Relaxed structures: Pm-3n Nb3Au(111) on Fm-3m Pd(111)

1 cell of Nb3Au(111) on 7 of Pd(111), with [1-10] along [2-31]; the film is strained by −0.9% and −0.9% in the plane and +1.5% along its normal. The learned potential PET-MAD placed the film on the substrate, for up to three pairs of terminations. DFT then relaxed up to 6 Å on each side of the interface, with the rest of the substrate held and the rest of the film rigid, and the same atoms of each slab alone.

The strained slab of Pm-3n Nb3Au(111) alone (8 Au and 24 Nb atoms), relaxed in r2SCAN+rVV10:
32
Lattice="-1.3779 7.1597 0 -5.5115 -4.7731 0 0 0 24" pbc="T T F"
Nb -4.029 -0.879 6.54
Nb -5.62 1.546 6.54
Nb -2.722 1.709 6.537
Au -5.5 -3.187 6.964
Nb -1.782 -0.607 7.8
Nb -4.082 3.519 7.809
Nb -0.997 4.238 7.803
Au -4.123 0.792 8.804
Nb -4.147 -2.016 9.276
Nb -6.544 2.213 9.284
Nb -1.681 2.177 9.278
Au -2.746 4.773 10.096
Nb -5.525 -0.436 10.895
Nb -2.36 0.194 10.896
Nb -4.487 2.624 10.893
Au -5.5 -3.185 11.638
Nb -2.391 2.963 12.35
Nb -3.109 -1.792 12.351
Nb -1.357 5.982 12.355
Au -4.122 0.793 13.16
Nb -5.818 -1.417 13.949
Nb -1.36 0.434 13.954
Nb -5.192 3.368 13.953
Au -2.748 4.769 14.487
Nb -3.655 -1.033 15.4
Nb -5.944 1.304 15.4
Nb -2.771 2.116 15.399
Au -5.498 -3.183 16.243
Nb -1.549 -0.658 16.769
Nb -4.146 3.762 16.772
Nb -1.158 4.069 16.769
Au -4.119 0.801 17.45

The interface (8 Au, 24 Nb and 42 Pd atoms), relaxed in r2SCAN+rVV10:
74
Lattice="-1.3779 7.1597 0 -5.5115 -4.7731 0 0 0 38.4" pbc="T T F"
Pd -5.509 -1.591 7.311
Pd -2.753 -1.591 7.311
Pd -4.131 0.795 7.311
Pd -1.375 0.795 7.311
Pd -5.509 3.182 7.311
Pd -2.753 3.182 7.311
Pd -1.375 5.568 7.311
Pd -5.511 -3.185 9.567
Pd -4.133 -0.799 9.567
Pd -1.377 -0.799 9.567
Pd -5.51 1.588 9.567
Pd -2.755 1.588 9.567
Pd -4.133 3.975 9.567
Pd -1.377 3.975 9.567
Pd -4.134 -2.387 11.794
Pd -5.511 0 11.794
Pd -2.756 0 11.794
Pd 0 0 11.794
Pd -4.134 2.387 11.794
Pd -1.378 2.387 11.794
Pd -2.756 4.773 11.794
Pd -1.367 0.808 14.028
Pd -5.507 3.165 14.027
Pd -2.756 3.182 14.021
Pd -1.395 5.573 14.028
Pd -5.49 -1.59 14.059
Pd -2.768 -1.572 14.06
Pd -4.144 0.777 14.061
Pd -5.452 -3.191 16.29
Pd -1.396 -0.74 16.294
Pd -5.547 1.549 16.294
Pd -2.76 1.568 16.253
Pd -4.148 3.997 16.253
Pd -1.355 3.984 16.251
Pd -4.133 -0.792 16.486
Pd -4.181 2.359 18.402
Pd -1.313 2.354 18.398
Pd -2.747 4.841 18.4
Pd -6.88 2.388 18.636
Pd -4.039 -2.386 18.853
Pd -5.551 -0.075 18.857
Pd -2.792 0.08 18.857
Au -2.742 3.183 20.433
Nb -5.717 -3.02 20.727
Nb -1.398 -1.063 20.725
Nb -5.252 1.696 20.727
Au -4.121 -0.796 21.408
Nb -2.355 1.304 22.315
Nb -4.567 3.779 22.312
Nb -1.315 4.461 22.314
Au -6.878 2.389 23.036
Nb -5.487 -1.969 23.732
Nb -2.421 -1.393 23.732
Nb -4.457 0.976 23.733
Au -2.743 3.182 24.498
Nb -4.138 -3.581 25.292
Nb -6.523 0.61 25.294
Nb -1.7 0.58 25.296
Au -4.118 -0.797 26.06
Nb -4.134 1.961 26.768
Nb -0.988 2.585 26.765
Nb -3.101 4.998 26.772
Au -6.874 2.386 27.575
Nb -3.812 -2.56 28.387
Nb -5.802 -0.182 28.383
Nb -2.747 0.35 28.387
Au -2.74 3.175 28.867
Nb -0.436 1.756 29.877
Nb -5.134 1.899 29.878
Nb -2.66 5.887 29.877
Au -4.119 -0.793 30.706
Nb -2.592 1.499 31.133
Nb -4.283 3.893 31.128
Nb -1.36 4.16 31.132

The strained slab of Pm-3n Nb3Au(111) alone (8 Au and 24 Nb atoms), relaxed in r2SCAN+rVV10:
32
Lattice="-1.3779 7.1597 0 -5.5115 -4.7731 0 0 0 24" pbc="T T F"
Au -2.749 3.182 6.519
Nb -5.643 -3.07 7.231
Nb -1.385 -0.969 7.229
Nb -5.335 1.666 7.234
Au -4.122 -0.792 7.736
Nb -2.326 1.352 8.57
Nb -4.539 3.736 8.574
Nb -1.369 4.462 8.569
Au -6.879 2.389 9.484
Nb -5.478 -1.97 10.028
Nb -2.428 -1.382 10.03
Nb -4.462 0.967 10.034
Au -2.744 3.182 10.832
Nb -6.525 0.579 11.626
Nb -1.728 0.596 11.633
Nb -5.49 3.596 11.632
Au -4.121 -0.797 12.376
Nb -4.137 1.961 13.084
Nb -0.991 2.585 13.082
Nb -3.104 4.998 13.088
Au -6.877 2.386 13.891
Nb -3.815 -2.56 14.703
Nb -5.805 -0.182 14.7
Nb -2.75 0.35 14.703
Au -2.743 3.175 15.184
Nb -0.439 1.756 16.194
Nb -5.137 1.899 16.194
Nb -2.663 5.887 16.193
Au -4.122 -0.793 17.023
Nb -2.595 1.499 17.45
Nb -4.286 3.893 17.444
Nb -1.363 4.16 17.448
